Relaxed structures: amorphous SiO2/HfO2 with an oxide layer of 75% Ga and 25% B

Each slab has the added oxide between SiO2 below and HfO2 above. Learned potentials melted, quenched and relaxed it. DFT then relaxed only its middle, for up to 12 steps.

A slab (B2Ga6Hf24O108Si24), relaxed in r2SCAN:
164
Lattice="10.5 0 0 0 10.5 0 0 0 28" pbc="T T F"
O 5.556 5.339 5.103
O 2.915 6.08 5.13
O 3.831 10.454 5.142
O 4.749 7.971 5.223
O 6.627 9.704 5.246
O 1.243 9.675 5.377
Si 4.431 6.442 5.608
O 9.223 9.119 5.645
O 7.293 3.114 5.655
Si 5.069 9.499 5.682
O 1.045 4.351 5.763
O 0.517 7.113 5.762
Si 2.395 0.167 5.94
O 1.891 1.73 5.995
Si 1.555 5.878 6.019
O 9.864 2.401 6.066
Si 6.113 4.17 6.101
Si 0.204 8.68 6.153
Si 7.862 9.688 6.323
Si 0.844 2.901 6.5
Si 8.362 2.306 6.632
O 4.822 3.277 6.573
O 8.015 0.734 6.811
O 4.457 6.346 7.222
O 5.171 9.845 7.281
O 6.718 4.893 7.44
O 2.683 10.059 7.427
O 7.599 8.615 7.538
O 1.917 5.953 7.6
O 0.293 8.938 7.76
O 8.348 3.036 8.103
O 0.941 3.118 8.113
Si 4.509 2.993 8.153
Si 3.371 5.82 8.285
Si 4.021 10.445 8.262
O 3.85 1.557 8.352
Si 7.117 3.914 8.683
O 3.652 4.265 8.702
O 5.893 2.892 8.963
Si 7.583 8.215 9.098
Si 10.418 8.612 9.288
O 9.085 7.714 9.42
O 3.558 6.85 9.496
O 6.62 6.997 9.496
Si 0.815 3.27 9.746
O 4.109 9.829 9.707
O 10.072 10.125 9.764
O 7.355 4.638 10.088
O 0.991 7.651 10.066
O 7.156 9.384 10.112
O 10.059 2.342 10.194
O 0.717 4.867 10.195
O 2.025 2.611 10.64
Si 9.72 0.853 10.764
Si 6.75 5.988 10.765
Si 1.043 6.283 10.973
Si 3.889 6.869 11.074
O 8.148 0.938 11.176
O 5.206 5.957 11.326
Si 4.194 9.937 11.309
Si 7.166 10.191 11.514
O 2.536 6.185 11.682
O 4.041 8.362 11.735
O 5.603 0.069 11.775
O 3.065 0.465 11.858
O 7.753 6.34 11.95
O 0.128 0.425 12.013
Si 2.622 2.02 12.02
O 0.063 6.562 12.24
O 3.834 3.009 12.413
O 7.654 9.46 12.874
B 4.816 3.419 13.273
O 1.645 2.15 13.387
Ga 10.47 1.071 13.634
O 5.78 2.64 13.727
O 4.662 4.775 13.707
Ga 8.023 6.064 13.686
Si 0.402 6.808 13.808
O 8.983 1.947 14.021
O 0.885 8.345 14.13
O 1.386 5.644 14.276
O 6.675 7.17 14.463
O 7.317 4.592 14.592
Ga 3.067 5.305 14.558
O 9.501 6.625 14.618
Hf 7.146 9.156 14.784
Hf 7.396 2.466 14.95
O 0.864 0.085 14.972
Ga 5.762 5.669 14.984
O 3.744 0.583 15.149
B 0.821 9.22 15.181
Hf 2.316 1.872 15.329
O 6.659 0.534 15.363
O 3.967 6.698 15.366
O 3.227 3.721 15.577
O 8.706 8.882 15.842
O 5.705 8.926 16.36
O 0.76 8.701 16.487
O 0.851 2.362 16.581
Hf 4.951 0.345 16.677
O 8.439 2.759 16.727
O 5.865 2.33 16.856
O 5.475 5.404 16.853
O 0.165 5.549 16.948
Hf 9.41 7.387 16.94
O 8.209 5.75 16.977
Hf 4.39 7.6 17.142
Hf 4.365 3.634 17.342
Ga 9.359 4.208 17.418
O 3.348 1.768 17.453
O 3.446 9.434 17.525
O 2.685 7.099 18.109
O 7.952 7.849 18.319
Hf 1.645 9.035 18.322
Hf 1.554 2.233 18.373
Hf 7.292 2.167 18.43
O 2.743 4.103 18.413
Hf 6.85 5.702 18.445
Hf 1.421 5.625 18.46
O 5.786 0.317 18.708
O 8.368 0.526 18.652
O 0.9 0.346 18.777
O 5.422 7.217 18.846
O 0.219 7.477 18.808
Ga 7.336 9.534 18.759
O 0.227 3.816 18.878
O 5.551 3.949 18.944
O 8.082 4.033 18.872
O 1.482 2.153 20.535
O 6.732 2.153 20.533
O 1.484 5.653 20.537
O 6.734 5.655 20.534
O 1.487 9.148 20.539
O 6.734 9.151 20.535
O 4.206 2.161 20.728
O 9.455 2.152 20.727
O 4.205 5.664 20.73
O 9.456 5.656 20.731
O 4.206 9.158 20.73
O 9.458 9.152 20.73
Hf 0.072 0.404 21.017
Hf 5.321 0.409 21.016
Hf 0.071 3.904 21.017
Hf 5.321 3.912 21.016
Hf 0.075 7.404 21.022
Hf 5.323 7.41 21.019
Hf 2.735 2.159 22.119
Hf 7.983 2.152 22.117
Hf 2.735 5.66 22.122
Hf 7.986 5.654 22.119
Hf 2.738 9.157 22.123
Hf 7.987 9.152 22.119
O 1.44 0.409 22.492
O 3.882 0.411 22.541
O 6.688 0.407 22.491
O 9.131 0.403 22.541
O 1.439 3.909 22.492
O 3.882 3.911 22.543
O 6.689 3.908 22.491
O 9.131 3.901 22.54
O 1.444 7.404 22.498
O 3.887 7.412 22.549
O 6.694 7.405 22.493
O 9.136 7.405 22.547

A slab (B2Ga6Hf24O108Si24), relaxed in r2SCAN:
164
Lattice="10.5 0 0 0 10.5 0 0 0 28" pbc="T T F"
O 7.792 6.409 5.037
O 5.131 6.697 5.145
O 9.318 0.576 5.15
O 4.4 3.028 5.227
O 6.5 4.325 5.189
O 0.735 9.336 5.174
O 9.634 3.344 5.32
O 1.735 3.892 5.412
O 2.828 7.731 5.434
O 7.236 1.981 5.475
O 10.344 5.91 5.528
Si 6.416 5.857 5.611
Si 8.843 1.992 5.81
Si 5.953 2.95 5.791
O 9.013 8.357 5.79
Si 0.259 4.372 5.931
Si 9.833 9.723 5.886
Si 9.035 6.769 5.992
Si 2.049 9.017 6.032
Si 3.193 3.701 6.14
O 2.794 10.474 6.139
Si 3.943 6.858 6.247
O 3.531 5.275 6.621
O 6.294 5.914 7.24
O 3.059 2.506 7.262
O 9.304 1.963 7.379
O 5.747 2.725 7.38
Si 2.815 0.906 7.492
O 4.352 7.884 7.483
O 1.593 8.544 7.514
O 9.842 10.011 7.486
O 0.318 4.396 7.558
O 8.743 6.346 7.565
Si 10.226 0.905 8.213
O 1.346 0.961 8.182
Si 7.461 5.685 8.342
O 3.918 0.04 8.377
O 7.516 4.09 8.659
Si 4.229 8.949 8.745
Si 6.124 3.232 8.862
Si 0.69 4.977 9.027
O 1.158 6.536 9.047
Si 1.48 8.109 9.067
O 5.085 4.358 9.42
O 5.616 8.865 9.578
O 9.837 1.31 9.703
O 1.816 4.062 9.731
O 6.869 6.326 9.705
O 2.947 8.492 9.67
O 6.115 2.009 9.926
O 9.821 4.928 9.934
O 0.392 8.959 9.956
O 8.23 9.341 10.146
Si 5.659 5.489 10.454
Si 6.724 9.094 10.747
O 4.384 6.418 10.858
O 3.849 1.009 10.997
Si 9.638 9.244 10.964
Si 10.135 1.605 11.248
Si 5.443 1.316 11.26
Ga 2.02 3.71 11.482
Si 9.638 4.577 11.5
O 6.242 10.426 11.53
O 1.271 1.898 11.556
O 9.337 2.958 11.668
O 6.244 4.776 11.754
O 6.929 7.871 11.829
O 9.861 0.123 11.85
Ga 2.489 0.511 11.974
O 9.527 8.031 12.02
O 0.606 4.757 12.213
O 8.629 5.61 12.191
Si 3.779 6.137 12.335
O 3.421 4.484 12.455
Si 8.234 7.167 12.529
O 5.47 2.178 12.598
O 2.345 6.784 12.697
O 1.941 9.848 13.111
Ga 5.642 3.849 13.155
O 4.818 6.572 13.477
Ga 2.075 8.226 13.879
O 1.481 3.167 14.113
O 8.093 7.227 14.135
Hf 1.323 5.17 14.193
O 9.26 1.655 14.488
O 0.624 7.219 14.488
O 5.753 4.54 14.821
O 6.974 2.189 14.931
B 8.047 1.344 15.085
Ga 0.147 2.535 15.102
O 3.287 8.126 15.246
O 10.183 4.911 15.295
O 2.943 5.218 15.44
Hf 4.599 6.271 15.438
Hf 9.431 7.007 15.546
O 7.929 0.196 15.82
Hf 6.324 3.29 16.437
O 4.397 2.383 16.758
O 0.619 2.566 16.857
O 9.058 8.528 16.904
O 8.536 5.958 16.965
O 4.832 7.529 17.062
O 8.068 3.33 17.246
O 4.963 4.925 17.203
O 1.264 7.804 17.187
Hf 3.147 8.906 17.186
O 4.323 10.486 17.192
B 4.914 1.18 17.251
Hf 3.042 4.044 17.449
O 1.269 5.001 17.462
Hf 9.791 4.275 17.589
O 6.24 1.329 17.682
O 1.639 10.345 17.722
Hf 7.788 10.382 17.749
Ga 0.105 9.277 17.794
O 9.619 0.371 18.316
Hf 0.974 1.622 18.673
Hf 8.349 7.083 18.685
Hf 4.871 6.494 18.783
Hf 1.318 6.564 18.801
O 7.108 8.789 18.827
O 2.676 2.719 18.857
O 3.158 5.429 18.963
O 9.952 5.732 19.026
O 6.725 5.999 19.044
O 3.188 8.069 19.058
O 10.19 3.064 19.192
O 10.203 8.216 19.25
O 1.37 1.834 20.826
O 4.867 1.835 20.826
O 8.368 1.836 20.827
O 1.37 7.085 20.817
O 4.87 7.087 20.817
O 8.371 7.086 20.819
O 1.37 4.361 21.015
O 4.867 4.361 21.013
O 8.368 4.362 21.015
O 1.369 9.613 21.015
O 4.875 9.614 21.014
O 8.373 9.615 21.012
Hf 3.118 3.244 21.308
Hf 6.617 3.246 21.305
Hf 10.118 3.246 21.306
Hf 3.122 8.498 21.298
Hf 6.623 8.498 21.298
Hf 10.12 8.497 21.301
Hf 1.37 0.581 22.409
Hf 4.872 0.581 22.408
Hf 8.372 0.582 22.409
Hf 1.371 5.833 22.403
Hf 4.869 5.834 22.401
Hf 8.37 5.834 22.403
O 3.117 1.874 22.784
O 6.615 1.878 22.781
O 10.122 1.876 22.781
O 3.12 4.684 22.832
O 6.617 4.688 22.827
O 10.119 4.686 22.83
O 3.118 7.126 22.77
O 6.62 7.129 22.773
O 10.123 7.127 22.775
O 3.123 9.932 22.828
O 6.625 9.935 22.83
O 10.118 9.933 22.833

A slab (B2Ga6Hf24O108Si24), relaxed in r2SCAN:
164
Lattice="10.5 0 0 0 10.5 0 0 0 29" pbc="T T F"
O 3.676 7.601 5.402
O 3.082 10.198 5.536
O 5.307 5.463 5.617
O 2.122 2.226 5.699
O 2.661 4.949 5.693
O 0.123 4.007 5.894
O 5.762 9.239 5.909
Si 3.829 6.07 5.999
O 0.396 0.261 6.127
O 7.292 7.121 6.142
Si 4.127 9.036 6.081
O 7.866 4.524 6.151
O 8.358 9.813 6.206
Si 1.979 0.696 6.275
O 8.884 2.026 6.252
Si 1.704 3.715 6.255
Si 6.698 5.622 6.498
Si 9.169 3.607 6.576
Si 7.172 8.71 6.575
Si 9.377 0.523 6.704
O 3.804 6.419 7.582
O 4.008 9.13 7.698
O 2.336 0.606 7.869
O 1.901 3.538 7.858
O 6.119 5.39 8.05
O 9.402 3.874 8.161
O 7.287 8.563 8.209
O 9.405 0.626 8.331
O 8.967 6.445 8.445
Si 3.455 10.267 8.693
Si 4.685 5.792 8.773
Si 9.754 5.168 9.066
O 0.86 5.498 9.118
Si 8.414 7.812 9.119
O 4.608 0.813 9.216
O 9.832 8.709 9.159
Si 1.977 4.289 9.268
O 3.553 4.735 9.43
Si 9.864 10.251 9.602
O 5.081 6.763 9.997
O 3.008 9.583 10.121
O 0.624 0.599 10.216
O 6.801 1.587 10.327
O 1.408 3.209 10.408
O 9.199 5.022 10.533
Si 5.238 1.273 10.616
O 7.939 7.666 10.642
O 9.291 2.373 10.787
O 8.722 10.321 10.762
Si 0.446 2.025 10.994
Si 8.106 1.222 11.187
O 4.543 2.61 11.253
Ga 8.319 3.973 11.614
Si 4.926 6.767 11.618
Si 3.669 9.592 11.637
O 5.066 10.46 11.561
O 6.58 4.084 11.936
O 3.983 8.029 12.047
O 4.286 5.322 12.057
Si 5.033 3.853 12.213
Si 7.838 7.473 12.254
O 6.329 6.875 12.404
O 0.546 1.778 12.598
O 7.862 1.52 12.708
O 9.05 6.473 12.753
O 2.818 10.321 12.784
O 9.22 3.915 13.203
O 7.923 8.764 13.194
O 0.426 9.044 13.521
Ga 1.888 1.085 13.646
O 4.556 3.432 13.723
Si 9.465 5.418 13.912
Ga 8.963 2.086 14.046
Ga 9.274 9.211 14.271
B 3.403 3.591 14.424
O 2.367 2.708 14.467
O 0.429 5.354 14.622
O 8.96 0.391 14.933
O 8.308 5.534 15.037
Ga 1.234 8.884 15.096
O 7.447 2.468 15.244
O 3.168 4.689 15.248
O 1.65 0.27 15.366
O 10.046 2.812 15.451
Hf 3.797 6.571 15.755
O 5.481 7.475 15.809
O 2.614 8.096 15.931
O 10.123 8.601 16.035
Hf 1.017 3.979 16.078
Hf 8.425 3.972 16.206
Hf 7.636 0.753 16.425
O 7.071 9.352 16.491
B 1.626 0.711 16.671
O 1.611 1.968 17.142
Si 5.977 8.365 17.098
O 9.967 4.735 17.273
O 5.809 1.575 17.542
O 7.308 4.503 17.749
O 3.754 6.474 17.651
O 4.816 9.405 17.732
O 1.591 10.189 17.672
O 8.973 0.031 17.825
O 8.115 2.319 17.761
O 2.006 4.476 17.84
Hf 10.046 8.801 18.044
Si 6.515 3.017 18.245
O 5.108 3.986 18.211
O 6.201 7.335 18.337
Hf 3.057 8.53 18.368
Ga 3.385 3.471 18.505
O 1.206 7.596 18.456
O 8.91 7.36 18.636
Hf 8.7 5.524 19.098
Hf 5.192 0.57 19.316
O 3.369 1.867 19.281
Hf 1.458 0.988 19.422
Hf 1.754 5.895 19.397
Hf 5.134 5.981 19.354
Hf 8.607 1.153 19.479
O 10.375 2.087 19.575
O 6.701 2.315 19.735
O 3.35 9.972 19.803
O 10.49 9.955 19.819
O 6.912 10.202 19.812
O 3.407 4.739 19.922
O 10.48 5.043 19.892
O 3.446 7.289 19.855
O 6.896 5.146 19.987
O 1.656 0.735 21.514
O 5.156 0.738 21.508
O 8.647 0.737 21.51
O 1.658 5.986 21.518
O 5.16 5.989 21.52
O 8.649 5.987 21.522
O 1.661 3.458 21.707
O 5.157 3.46 21.712
O 8.656 3.461 21.71
O 1.659 8.707 21.71
O 5.162 8.707 21.713
O 8.658 8.707 21.71
Hf 3.409 4.574 22.001
Hf 6.907 4.577 22.004
Hf 10.409 4.574 21.999
Hf 3.411 9.821 21.994
Hf 6.909 9.823 21.994
Hf 10.408 9.822 21.995
Hf 1.658 1.985 23.097
Hf 5.157 1.983 23.097
Hf 8.655 1.986 23.096
Hf 1.66 7.237 23.102
Hf 5.161 7.236 23.106
Hf 8.658 7.237 23.106
O 3.41 0.687 23.467
O 6.903 0.69 23.468
O 10.401 0.69 23.466
O 3.406 3.13 23.526
O 6.907 3.132 23.526
O 10.409 3.13 23.519
O 3.409 5.939 23.476
O 6.906 5.94 23.484
O 10.41 5.94 23.474
O 3.409 8.382 23.524
O 6.911 8.385 23.528
O 10.409 8.383 23.524

A slab (B2Ga6Hf24O108Si24), relaxed in r2SCAN:
164
Lattice="10.5 0 0 0 10.5 0 0 0 29" pbc="T T F"
O 2.317 4.683 5.403
O 4.77 3.497 5.596
O 10.159 4.002 5.565
O 4.715 6.122 5.673
O 7.372 3.883 5.955
Si 3.841 4.795 5.995
O 1.594 2.268 6.176
Si 1.159 3.825 6.191
O 6.919 7.622 6.207
O 6.469 1.469 6.428
O 2.811 0.039 6.549
Si 6.066 3.047 6.479
Si 8.874 3.632 6.517
O 8.157 9.908 6.55
Si 5.41 7.195 6.683
O 8.982 2.022 6.81
O 4.389 8.449 6.751
O 9.612 7.793 6.963
Si 7.846 0.887 7.106
Si 8.081 8.376 7.091
Si 2.26 1.358 7.325
Si 3.17 9.232 7.442
O 3.602 4.779 7.594
O 1.856 8.238 7.609
O 1.033 4.197 7.778
O 8.996 4.578 7.839
O 3.384 2.216 8.137
O 5.712 3.369 8.051
Si 0.318 7.854 8.084
O 5.585 6.609 8.198
O 1.217 0.791 8.428
Si 4.162 3.597 8.537
O 7.768 0.681 8.691
Si 10.361 4.846 8.692
O 7.567 8.204 8.65
O 3.718 9.927 8.818
O 0.245 6.421 8.858
O 10.392 9.069 9.06
Si 6.424 7.328 9.373
Si 0.513 10.477 9.605
O 10.082 3.913 10.01
O 5.686 0.669 10.144
O 3.978 4.069 10.083
O 5.475 8.425 10.126
Si 4.722 9.867 10.118
Si 7.308 0.842 10.226
O 10.051 1.131 10.171
O 7.105 6.147 10.238
O 7.881 2.335 10.675
Si 9.491 2.552 10.699
O 1.477 10.003 10.799
O 7.874 10.24 11.218
O 3.917 10.002 11.538
O 1.832 3.969 11.618
Si 3.433 4.274 11.593
Si 7.635 6.318 11.777
O 8.86 7.375 11.81
Si 2.431 9.613 12.011
O 10.067 2.616 12.239
O 3.643 5.742 12.276
Ga 8.689 9.082 12.28
O 2.393 8.039 12.428
O 4.165 3.192 12.531
O 6.307 6.909 12.465
O 8.138 5 12.582
Si 0.798 3.51 12.769
O 10.252 9.562 13.011
O 6.248 1.764 13.246
Si 3.305 6.99 13.266
O 1.938 10.439 13.373
Si 4.848 2.399 13.742
O 0.156 4.721 13.667
O 7.548 9.036 13.811
B 0.645 9.959 13.874
O 1.688 2.836 13.97
Ga 6.274 7.604 14.099
O 4.438 7.797 14.109
Ga 7.597 2.184 14.349
Ga 8.79 5.246 14.295
O 2.454 6.396 14.596
O 3.928 1.408 14.658
B 7.28 9.943 14.799
O 5.253 3.383 15.012
O 7.965 0.577 15.063
O 7.966 3.737 15.129
O 7.204 6.281 15.097
O 0.632 10.126 15.225
Hf 1.911 1.234 15.339
Hf 1.016 4.302 15.522
O 6.22 9.459 15.549
Ga 6.176 4.87 15.665
O 0.089 2.455 15.809
O 9.922 5.715 15.8
O 4.577 5.744 16.067
Si 3.212 6.528 16.084
O 2.599 3.145 16.42
Hf 4.514 2.442 16.82
O 3.407 0.55 16.862
O 1.97 5.748 16.894
Hf 4.844 9.596 16.947
O 3.406 7.918 16.971
O 6.001 3.933 17.325
O 1.066 0.667 17.399
O 5.878 0.88 17.413
O 0.364 4.176 17.632
Hf 10.324 6.206 17.722
Hf 10.239 2.244 17.768
O 5.856 7.956 17.802
O 9.484 8.131 17.964
Ga 10.428 9.721 18.024
O 9.083 0.448 18.083
O 8.452 2.829 18.431
O 8.49 5.802 18.448
O 3.582 2.533 18.671
Hf 2.23 4.289 18.764
Hf 2.579 0.647 18.88
Hf 7.309 0.969 18.858
Hf 7.12 4.277 18.874
Hf 7.558 7.699 18.874
O 3.626 5.673 18.979
Hf 4.264 7.457 19.04
O 3.971 9.57 18.953
O 1.087 2.433 19.354
O 0.939 5.894 19.383
O 6.886 9.555 19.415
O 1.131 9.665 19.393
O 6.243 2.545 19.517
O 6.199 6.194 19.455
O 2.367 0.775 21.025
O 7.618 0.769 21.033
O 2.365 4.277 21.03
O 7.616 4.274 21.033
O 2.36 7.784 21.028
O 7.612 7.773 21.032
O 5.092 0.775 21.226
O 10.341 0.776 21.22
O 5.092 4.276 21.227
O 10.34 4.277 21.221
O 5.087 7.776 21.224
O 10.336 7.778 21.221
Hf 0.957 2.526 21.511
Hf 6.207 2.525 21.519
Hf 0.954 6.029 21.512
Hf 6.204 6.027 21.518
Hf 0.956 9.527 21.509
Hf 6.205 9.525 21.517
Hf 3.62 0.774 22.611
Hf 8.875 0.772 22.613
Hf 3.62 4.275 22.614
Hf 8.872 4.274 22.614
Hf 3.617 7.777 22.612
Hf 8.87 7.775 22.614
O 2.328 2.528 22.982
O 4.769 2.525 23.04
O 7.581 2.527 22.988
O 10.021 2.524 23.034
O 2.325 6.031 22.983
O 4.765 6.026 23.04
O 7.578 6.027 22.987
O 10.019 6.026 23.037
O 2.327 9.532 22.983
O 4.768 9.523 23.039
O 7.578 9.524 22.99
O 10.021 9.526 23.037

A slab (B2Ga6Hf24O108Si24), relaxed in r2SCAN:
164
Lattice="10.5 0 0 0 10.5 0 0 0 29" pbc="T T F"
O 1.498 8.148 5.322
O 9.318 9.075 5.424
O 4.139 8.991 5.452
O 3.448 6.298 5.742
O 6.758 9.815 5.691
Si 2.994 7.885 5.925
Si 0.307 8.926 6.113
O 0.81 10.486 6.216
Si 8.231 9.89 6.35
Si 5.265 9.789 6.378
O 5.073 0.924 6.552
O 8.931 0.849 6.741
O 4.364 3.748 6.782
O 0.397 2.699 6.994
Si 3.603 5.219 7.003
Si 0.012 1.104 7.104
Si 4.455 2.186 7.389
O 2.082 4.79 7.433
O 2.825 8.132 7.532
O 10.45 8.149 7.531
O 2.952 1.601 7.587
O 5.263 8.869 7.755
O 8.076 9.159 7.783
Si 1.056 3.74 8.103
O 4.382 6.175 8.11
O 8.307 6.559 8.202
Si 4.171 7.804 8.391
Si 9.045 8.014 8.361
O 0.596 0.721 8.603
O 5.297 2.321 8.788
Si 2.056 1.378 8.921
O 6.665 4.502 8.903
O 10.365 4.466 8.909
O 1.802 2.936 9.312
Si 7.514 5.808 9.426
Si 6.101 3.256 9.836
O 3.858 8.132 9.918
O 9.347 8.08 9.92
O 2.735 0.596 10.127
O 6.525 6.755 10.332
Si 10.023 4.601 10.46
O 8.583 5.322 10.54
O 7.269 2.529 10.79
O 0.782 9.512 10.808
O 4.971 3.715 10.904
O 9.82 3.116 11.044
Si 9.918 8.776 11.249
O 0.602 5.345 11.348
Si 1.967 10.432 11.388
Si 3.547 8.063 11.497
O 8.785 9.752 11.816
Si 8.499 2.745 11.876
O 2.417 6.991 11.851
Si 6.265 6.834 11.952
O 3.065 9.489 12.11
O 4.914 7.666 12.21
O 1.272 1.005 12.36
O 4.195 1.637 12.363
Si 4.458 3.232 12.357
Si 0.971 6.502 12.406
O 10.349 7.661 12.351
O 6.013 5.376 12.605
O 9.11 1.591 12.856
O 3.338 4.194 12.936
O 7.394 7.488 12.866
O 8.108 3.873 12.981
Ga 7.674 9.244 13.12
Si 0.113 1.31 13.432
O 5.897 9.943 13.539
O 5.682 3.104 13.61
Si 6.749 4.399 13.65
Ga 4.963 1.098 13.914
O 1.172 5.979 13.915
Ga 2.849 5.34 14.245
O 0.754 2.561 14.287
O 10.412 0.012 14.396
O 3.714 6.859 14.841
O 8.303 9.414 14.834
O 3.222 1.484 14.902
B 9.178 10.445 15.041
O 6.892 5.048 15.094
Si 2.047 2.634 15.233
Ga 5.481 9.137 15.162
O 2.642 4.082 15.615
B 3.092 7.784 15.575
O 3.606 9.111 15.589
O 5.503 0.535 15.785
O 8.809 0.99 15.817
O 9.428 6.365 16.134
O 6.222 7.993 16.343
Hf 7.547 6.358 16.45
O 2.031 7.587 16.446
Ga 7.217 0.786 16.608
Hf 3.174 0.484 16.733
O 1.736 2.074 16.765
Ga 0.561 6.481 16.783
O 7.283 2.159 17.818
O 1.091 4.945 17.833
O 1.557 10.195 17.805
O 4.171 2.012 17.873
O 7.053 4.939 17.883
O 7.281 10.096 18.054
Hf 2.471 3.446 18.209
O 4.146 4.564 18.199
O 4.174 7.421 18.244
O 4.194 9.906 18.155
O 7.742 7.352 18.35
Hf 5.827 3.298 18.456
O 0.522 7.431 18.477
Hf 5.985 8.505 18.533
Hf 2.399 8.413 18.551
O 9.584 1.768 19.365
O 2.275 1.838 19.545
Hf 0.593 0.534 19.603
Hf 7.851 0.78 19.617
Hf 4.189 0.726 19.74
Hf 0.756 5.833 19.696
Hf 7.532 5.856 19.658
Hf 4.173 5.982 19.704
O 5.878 1.864 19.923
O 5.888 7.077 20.029
O 2.342 4.49 20.085
O 5.925 4.525 20.143
O 9.388 5.082 20.066
O 2.443 7.03 20.056
O 9.408 9.886 20.148
O 2.42 9.762 20.169
O 5.811 9.792 20.162
O 0.649 0.497 21.8
O 4.134 0.49 21.794
O 7.654 0.492 21.799
O 0.651 5.746 21.795
O 4.151 5.742 21.798
O 7.632 5.745 21.8
O 0.645 3.223 21.997
O 4.143 3.213 21.981
O 7.639 3.219 21.987
O 0.649 8.469 21.987
O 4.147 8.465 21.989
O 7.651 8.469 21.997
Hf 2.397 4.337 22.278
Hf 5.889 4.339 22.282
Hf 9.392 4.334 22.28
Hf 2.398 9.587 22.28
Hf 5.897 9.58 22.279
Hf 9.401 9.588 22.286
Hf 4.141 1.75 23.376
Hf 0.645 1.751 23.384
Hf 7.642 1.753 23.378
Hf 0.649 7.003 23.378
Hf 4.146 6.999 23.382
Hf 7.646 6.998 23.384
O 5.892 0.459 23.742
O 2.399 5.709 23.75
O 9.394 5.709 23.746
O 2.393 0.459 23.756
O 9.399 0.46 23.757
O 2.399 2.901 23.806
O 5.889 2.899 23.806
O 9.387 2.9 23.805
O 5.892 5.707 23.76
O 5.896 8.149 23.809
O 9.401 8.149 23.809
O 2.396 8.151 23.808

A slab (B2Ga6Hf24O108Si24), relaxed in r2SCAN:
164
Lattice="10.5 0 0 0 10.5 0 0 0 29" pbc="T T F"
O 9.98 6.447 5.428
O 8.835 9.25 5.448
O 1.002 4.284 5.774
O 8.344 1.584 5.855
Si 9.176 7.733 6.066
O 4.013 0.08 6.229
O 3.7 4.014 6.191
O 8.813 4.104 6.169
O 5.351 8.254 6.222
O 2.123 1.965 6.294
Si 10.143 5.045 6.268
O 7.734 7.048 6.258
Si 8.335 0.041 6.377
O 6.27 3.27 6.439
Si 2.203 3.553 6.599
Si 7.845 2.907 6.69
O 1.362 9.98 6.653
O 6.756 10.362 6.716
O 5.545 5.747 6.809
Si 5.262 9.753 6.845
Si 2.582 0.539 6.882
Si 6.294 7.138 6.939
Si 5.084 4.227 7.007
O 10.095 8.07 7.363
O 9.394 0.018 7.632
Si 0.196 9.522 7.718
O 10.331 5.324 7.87
O 1.98 3.914 8.187
O 7.871 2.614 8.305
O 4.989 9.603 8.432
O 2.798 0.661 8.481
O 6.611 7.559 8.486
O 4.756 4.007 8.577
Si 0.583 4.335 8.917
O 10.26 2.956 9.09
O 0.914 9.46 9.167
Si 6.092 8.779 9.344
Si 8.772 2.629 9.645
Si 2.195 10.299 9.719
O 7.394 9.502 9.944
Si 4.458 4.118 10.161
O 8.562 1.194 10.324
O 0.649 4.945 10.415
O 2.98 9.071 10.411
O 5.362 8.051 10.544
O 4.588 2.629 10.71
O 3.055 4.661 10.742
O 8.365 3.661 10.841
O 2.083 0.922 10.852
O 5.476 5.159 10.949
Si 7.526 0.185 11.026
O 6.032 0.716 11.275
Si 4.084 8.494 11.38
Si 1.689 4.588 11.633
Si 5.3 1.974 11.994
O 10.418 0.777 12.127
O 3.777 7.018 12.064
Si 1.381 1.422 12.194
O 1.486 3.049 12.24
Si 4.924 5.858 12.298
Si 7.955 3.495 12.421
O 8.104 10.345 12.518
O 6.448 2.95 12.558
O 4.58 9.444 12.572
O 1.606 5.628 12.838
Si 9.207 0.835 13.194
O 4.27 1.725 13.186
O 8.839 2.398 13.234
O 8.063 4.889 13.185
O 6.066 6.736 13.186
O 4.391 4.829 13.411
O 1.899 0.661 13.57
Ga 5.021 8.179 13.758
Ga 1.927 6.707 14.293
O 3.219 8.163 14.429
Ga 7.062 5.616 14.462
O 0.493 8.063 14.48
O 9.776 0.261 14.628
B 4.29 4.828 14.84
Ga 0.892 9.841 14.773
Hf 3.219 1.673 14.861
O 3.753 3.562 15.313
O 7.465 1.027 15.426
O 5.656 8.544 15.419
O 5.57 5.245 15.523
O 0.733 5.697 15.47
O 3.32 5.8 15.46
Ga 9.816 7.162 15.644
O 4.726 0.554 15.746
O 1.427 2.434 15.685
O 8.287 6.037 15.767
O 8.143 8.666 15.804
Ga 3.802 9.155 15.892
O 2.334 10.358 15.891
Hf 1.91 4.298 16.278
B 6.811 8.615 16.279
Si 6.176 0.915 16.361
Hf 8.764 10.495 16.652
O 0.109 9.649 16.81
O 6.603 9.957 17.128
Hf 4.722 6.169 17.327
O 3.598 7.968 17.265
O 6.26 2.124 17.396
O 6.571 7.599 17.363
Hf 1.341 0.898 17.473
O 9.915 1.588 17.525
O 3.096 1.879 17.54
O 9.874 7.155 17.523
O 3.445 4.777 17.897
Hf 8.093 6.117 17.873
O 1.042 3.984 18.063
O 6.248 5.093 18.195
O 8.629 4.366 18.588
O 8.559 9.656 18.649
Hf 10.39 8.584 18.842
O 1.612 9.875 18.812
Hf 9.998 2.986 18.999
Hf 3.023 3.143 19.015
Hf 6.658 3.226 18.975
Hf 6.603 8.855 19.086
Hf 3.257 8.665 19.15
O 4.871 9.828 19.204
O 4.855 7.22 19.419
O 1.319 1.958 19.5
O 8.17 7.246 19.53
O 1.427 7.428 19.543
O 8.231 2.046 19.563
O 4.847 2.52 19.58
O 10.084 3.25 21.15
O 3.082 3.249 21.153
O 6.587 3.254 21.155
O 3.097 8.503 21.161
O 6.593 8.504 21.165
O 10.088 8.5 21.162
O 10.089 0.726 21.344
O 3.088 5.98 21.348
O 10.088 5.979 21.348
O 3.088 0.727 21.351
O 6.589 0.73 21.357
O 6.588 5.98 21.355
Hf 1.337 1.844 21.635
Hf 4.837 1.845 21.641
Hf 8.34 1.845 21.638
Hf 1.339 7.095 21.643
Hf 4.84 7.096 21.647
Hf 8.34 7.099 21.648
Hf 3.085 4.509 22.734
Hf 6.587 4.51 22.739
Hf 10.086 4.509 22.733
Hf 3.09 9.761 22.742
Hf 6.59 9.762 22.746
Hf 10.091 9.763 22.74
O 1.335 3.22 23.103
O 4.836 3.22 23.108
O 8.337 3.221 23.107
O 1.342 8.471 23.112
O 4.84 8.473 23.117
O 8.34 8.472 23.12
O 1.337 0.413 23.166
O 4.837 0.412 23.171
O 8.343 0.413 23.168
O 1.337 5.659 23.164
O 4.834 5.659 23.17
O 8.339 5.66 23.168
